Relaxed point defects in Al3O3N (R-3m)

Each is one defect in a periodic cell, named by the atoms that it adds and removes. Nearby atoms may have rearranged, and its site needn't be the most stable one. Unless it was free, the lattice is the bulk crystal's, which may come from another functional.

One interstitial Se atom (Al36N12O36Se), relaxed in r2SCAN with the lattice free:
85
Lattice="-8.5117 -4.8668 -0.0339 0.0026 -9.738 -0.0584 -2.8268 -21.0428 9.3484" pbc="T T T"
Al -0.12 -9.74 -0.049
Al -2.775 -4.903 0.016
Al -8.539 -11.382 0.403
Al -2.861 -11.428 0.376
Al -5.665 -6.549 0.402
O -7.16 -15.457 0.95
O -6.99 -10.574 1.013
O -4.353 -10.564 1.021
O -1.392 -10.576 1.007
O -5.671 -8.274 1.025
O -8.579 -13.07 1.107
O -2.817 -13.112 1.108
O -4.199 -5.697 1.143
O -1.522 -5.699 1.149
N -5.661 -13.039 1.235
N -8.514 -8.253 1.186
N -2.887 -8.149 1.3
Al -8.505 -16.364 1.997
Al -1.441 -13.871 2.225
Al -7.064 -13.834 2.195
Al -5.642 -11.417 2.241
Al -7.078 -9.011 2.196
Al -2.912 -16.272 2.277
Al -4.252 -13.826 2.272
Al -4.285 -8.958 2.292
Al -1.479 -8.945 2.273
N -8.522 -14.75 2.914
N -5.679 -19.538 3.177
O -7.131 -17.219 3.246
O -8.513 -19.496 3.334
N -2.853 -14.658 3.256
O -1.373 -12.347 3.307
O -1.517 -17.155 3.465
O -4.248 -17.103 3.464
O -5.697 -14.515 3.462
O -7.027 -12.279 3.457
O -4.294 -12.224 3.469
O -2.843 -9.654 3.494
Al -8.519 -21.174 4.068
Al -5.838 -16.199 4.181
Al -2.704 -11.343 4.207
Al -8.509 -17.969 4.428
Al -2.913 -17.818 4.625
Se -8.502 -15.377 4.604
Al -5.628 -12.947 4.628
Al -5.687 -19.41 5.012
Al -2.836 -14.538 5.072
O -4.272 -23.418 5.749
O -5.609 -21.069 5.74
O -9.801 -18.589 5.677
O -7.224 -18.604 5.659
O -4.26 -18.55 5.787
O -2.916 -16.2 5.796
O -10.252 -23.269 5.912
O -6.79 -23.267 5.897
N -8.515 -21.19 5.934
N -2.789 -21.019 6.005
N -5.744 -16.159 6.039
Al -8.519 -23.568 6.161
O -8.516 -25.27 6.833
Al -4.341 -26.729 6.934
Al -4.187 -21.87 6.944
Al -8.51 -19.396 6.872
Al -5.588 -24.252 7
Al -10.134 -21.717 6.964
Al -6.895 -21.713 6.951
Al -2.946 -19.377 7.043
Al -9.915 -26.551 7.097
Al -7.118 -26.543 7.111
N -8.504 -27.559 7.903
O -9.827 -30.017 8.039
N -2.942 -27.472 7.98
O -8.518 -22.755 7.991
N -5.593 -22.618 7.982
O -7.178 -30.019 8.056
O -4.3 -25.137 8.115
O -2.821 -22.591 8.136
O -5.705 -27.454 8.155
O -4.246 -20.253 8.159
O -10.228 -25.092 8.329
O -6.819 -25.116 8.349
Al -5.7 -29.159 8.814
Al -8.518 -24.461 8.779
Al -2.824 -24.309 8.766
Al -8.495 -30.836 9.217
